Relaxed structures from a DFT study of the gas-phase addition WOF4 + CH3OH → W(CH3O)(OH)F4

They can include metastable forms and fragments. Learned potentials proposed many of the starting structures.

A free molecule (1 C, 4 F, 4 H, 2 O and 1 W atoms, singlet), relaxed in ωB97X-D3(BJ):
12
pbc="F F F"
W -1.09 -0.243 -0.006
C 1.754 0.881 -0.513
H 2.154 0.279 0.318
H 2.202 0.564 -1.465
H 1.948 1.95 -0.34
O 0.359 0.677 -0.576
F -2.371 -1.349 0.785
F -1.608 1.099 1.174
F -0.852 -1.57 -1.29
F -2.352 0.478 -1.17
O 0.086 -1.05 1.23
H -0.231 -1.715 1.853

The reactants' complex (1 C, 4 F, 4 H, 2 O and 1 W atoms, singlet), relaxed in ωB97X-D3(BJ):
12
pbc="F F F"
W -1.388 -0.243 0.162
F -3.019 -0.903 0.675
F -0.51 -1.795 0.726
F -2.139 1.157 -0.801
F -1.18 -1.04 -1.6
O -0.899 0.699 1.475
C 1.755 0.464 0.196
H 2.558 0.891 -0.419
H 1.5 1.143 1.017
H 2.042 -0.52 0.596
O 0.567 0.337 -0.614
H 0.714 -0.19 -1.415
